Relaxed structures: Fm-3m SrTe(100) on I222 Ag2BaSnSe4(001)

5 cells of SrTe(100) on 2 of Ag2BaSnSe4(001), with [01-3] along [110]; the film is strained by +0.1% and −4.4% in the plane and +0.8% along its normal. The learned potential PET-MAD placed the film on the substrate, for up to three pairs of terminations. DFT then relaxed up to 6 Å on each side of the interface, with the rest of the substrate held and the rest of the film rigid, and the same atoms of each slab alone.

The interface (24 Ag, 12 Ba, 48 Se, 12 Sn, 30 Sr and 30 Te atoms), relaxed in r2SCAN+rVV10:
156
Lattice="7.139 7.4785 0 -7.139 7.4785 0 0 0 57.6" pbc="T T F"
Se -5.154 5.999 6.977
Se 1.985 5.999 6.977
Se -2.003 8.983 6.98
Se 5.136 8.983 6.98
Ag -0.009 0.016 7.129
Ag -0.009 7.494 7.129
Sn -3.577 7.487 8.303
Sn 3.562 7.487 8.303
Ba -0.003 3.743 8.59
Ba -0.003 11.222 8.59
Se -2.147 6.001 9.847
Se 4.992 6.001 9.847
Se -4.997 8.972 9.857
Se 2.142 8.972 9.857
Ag 0.001 0.003 10.053
Ag 0.001 7.482 10.053
Ag -3.568 3.747 11.092
Ag 3.571 3.747 11.092
Se -1.463 2.244 11.187
Se 1.458 5.241 11.186
Se -1.463 9.723 11.187
Se 1.458 12.72 11.186
Sn 0 3.739 12.619
Ba -3.569 7.479 12.619
Ba 3.569 7.479 12.619
Sn 0 11.218 12.619
Se 1.465 2.261 14.072
Ag -3.569 3.739 14.111
Ag 3.569 3.739 14.111
Se -1.465 5.218 14.072
Se 1.465 9.739 14.072
Se -1.465 12.696 14.072
Ag 0 0 15.302
Se -5.034 6 15.341
Se 2.105 6 15.341
Ag 0 7.479 15.302
Se -2.105 8.957 15.341
Se 5.034 8.957 15.341
Ba 0 3.739 16.794
Sn -3.569 7.479 16.794
Sn 3.569 7.479 16.794
Ba 0 11.218 16.794
Se -2.105 6 18.247
Se 5.034 6 18.247
Se -5.034 8.957 18.247
Se 2.105 8.957 18.247
Ag 0 0 18.286
Ag 0 7.479 18.286
Se -1.465 2.261 19.516
Ag -3.569 3.739 19.477
Ag 3.569 3.739 19.477
Se 1.465 5.218 19.516
Se -1.465 9.739 19.516
Se 1.465 12.696 19.516
Sn 0 3.739 20.969
Ba -3.569 7.479 20.969
Ba 3.569 7.479 20.969
Sn 0 11.218 20.969
Se 1.465 2.261 22.421
Se -1.465 5.218 22.421
Se 1.465 9.739 22.421
Se -1.465 12.696 22.421
Ag -3.569 3.739 22.461
Ag 3.569 3.739 22.461
Ag 0 0 23.652
Se -5.034 6 23.691
Se 2.105 6 23.691
Ag 0 7.479 23.652
Se -2.105 8.957 23.691
Se 5.034 8.957 23.691
Ba 0 3.739 25.143
Sn -3.569 7.479 25.143
Sn 3.569 7.479 25.143
Ba 0 11.218 25.143
Se -2.095 6.038 26.61
Se 5.045 5.96 26.556
Ag 0.014 7.556 26.646
Se -5.071 8.963 26.559
Se 2.176 8.968 26.626
Ag 0.02 14.882 26.67
Ag 3.473 3.772 27.776
Se 1.41 5.332 27.928
Se -1.559 9.746 27.871
Se 1.532 12.554 27.869
Se -1.29 2.211 28.035
Ag -3.378 3.76 28.074
Ba -3.718 7.545 29.203
Ba 3.745 7.363 29.275
Sn 0.098 11.027 29.335
Sn -0.008 3.89 29.477
Se 1.464 9.256 30.546
Se -1.932 5.191 30.602
Ag -3.284 11.24 30.705
Se -1.208 12.677 30.746
Se 1.658 2.537 30.878
Ag 3.322 10.995 31.087
Te 3.993 6.589 33.519
Te -1.752 9.455 33.605
Sr 1.139 8.055 33.697
Te -5.906 7.85 33.842
Sr -0.292 12.443 33.761
Sr -1.559 2.032 33.912
Sr 2.557 3.458 33.865
Sr -3.004 6.436 33.91
Te 2.667 11.012 33.885
Te -0.163 5.02 33.97
Sr 4.048 6.485 37.072
Te 1.217 8.004 37.113
Sr -1.646 9.459 37.094
Te -0.246 12.444 37.126
Te -1.639 1.978 37.178
Te 2.655 3.479 37.176
Sr -0.191 4.995 37.204
Te -3.058 6.475 37.203
Sr -5.92 7.944 37.155
Sr 2.64 10.975 37.195
Sr -1.642 1.989 40.505
Sr 2.642 3.484 40.505
Te -0.214 4.98 40.505
Sr -3.069 6.476 40.505
Te 4.069 6.476 40.505
Te -5.925 7.971 40.505
Sr 1.214 7.971 40.505
Te -1.642 9.467 40.505
Te 2.642 10.963 40.505
Sr -0.214 12.459 40.505
Te -1.642 1.989 43.871
Te 2.642 3.484 43.871
Sr -0.214 4.98 43.871
Te -3.069 6.476 43.871
Sr 4.069 6.476 43.871
Sr -5.925 7.971 43.871
Te 1.214 7.971 43.871
Sr -1.642 9.467 43.871
Sr 2.642 10.963 43.871
Te -0.214 12.459 43.871
Sr -1.646 1.991 47.239
Sr 2.637 3.487 47.239
Te -0.218 4.985 47.193
Sr -3.074 6.479 47.239
Te 4.066 6.481 47.193
Te -5.929 7.976 47.193
Sr 1.21 7.974 47.239
Te -1.645 9.472 47.193
Te 2.638 10.968 47.193
Sr -0.218 12.461 47.239
Sr -0.22 4.981 50.466
Sr 4.063 6.477 50.466
Sr -5.931 7.973 50.466
Sr -1.648 9.469 50.466
Sr 2.635 10.964 50.466
Te -1.647 1.992 50.604
Te 2.636 3.488 50.604
Te -3.075 6.479 50.604
Te 1.208 7.975 50.604
Te -0.22 12.462 50.604

The strained slab of Fm-3m SrTe(100) alone (30 Sr and 30 Te atoms), relaxed in r2SCAN+rVV10:
60
Lattice="7.139 7.4785 0 -7.139 7.4785 0 0 0 30.24" pbc="T T F"
Te -0.187 4.955 6.703
Te 4.096 6.451 6.705
Te -5.901 7.944 6.704
Te -1.617 9.44 6.707
Te 2.667 10.934 6.707
Sr -1.613 1.961 6.842
Sr 2.668 3.458 6.845
Sr -3.043 6.449 6.844
Sr 1.243 7.949 6.844
Sr -0.188 12.43 6.846
Te -1.616 1.963 10.114
Te 2.666 3.458 10.115
Sr -0.187 4.956 10.066
Sr 4.096 6.45 10.068
Te -3.044 6.45 10.115
Sr -5.899 7.945 10.068
Te 1.239 7.948 10.114
Sr -1.617 9.442 10.069
Sr 2.669 10.937 10.07
Te -0.187 12.433 10.117
Sr -1.617 1.963 13.438
Sr 2.666 3.459 13.438
Te -0.19 4.955 13.438
Sr -3.045 6.45 13.438
Te 4.094 6.45 13.438
Te -5.901 7.946 13.438
Sr 1.238 7.946 13.438
Te -1.618 9.442 13.438
Te 2.666 10.938 13.438
Sr -0.19 12.433 13.438
Te -1.617 1.963 16.805
Te 2.666 3.459 16.805
Sr -0.19 4.955 16.805
Te -3.045 6.45 16.805
Sr 4.094 6.45 16.805
Sr -5.901 7.946 16.805
Te 1.238 7.946 16.805
Sr -1.618 9.442 16.805
Sr 2.666 10.938 16.805
Te -0.19 12.433 16.805
Te -0.193 4.96 20.126
Te 4.09 6.455 20.126
Te -5.905 7.951 20.126
Te -1.621 9.447 20.126
Te 2.662 10.943 20.126
Sr -1.622 1.966 20.173
Sr 2.661 3.462 20.173
Sr -3.05 6.453 20.173
Sr 1.234 7.949 20.173
Sr -0.194 12.436 20.173
Sr -0.196 4.956 23.4
Sr 4.087 6.452 23.4
Sr -5.907 7.948 23.4
Sr -1.624 9.443 23.4
Sr 2.659 10.939 23.4
Te -1.623 1.967 23.538
Te 2.66 3.462 23.538
Te -3.051 6.454 23.538
Te 1.232 7.949 23.538
Te -0.195 12.437 23.538
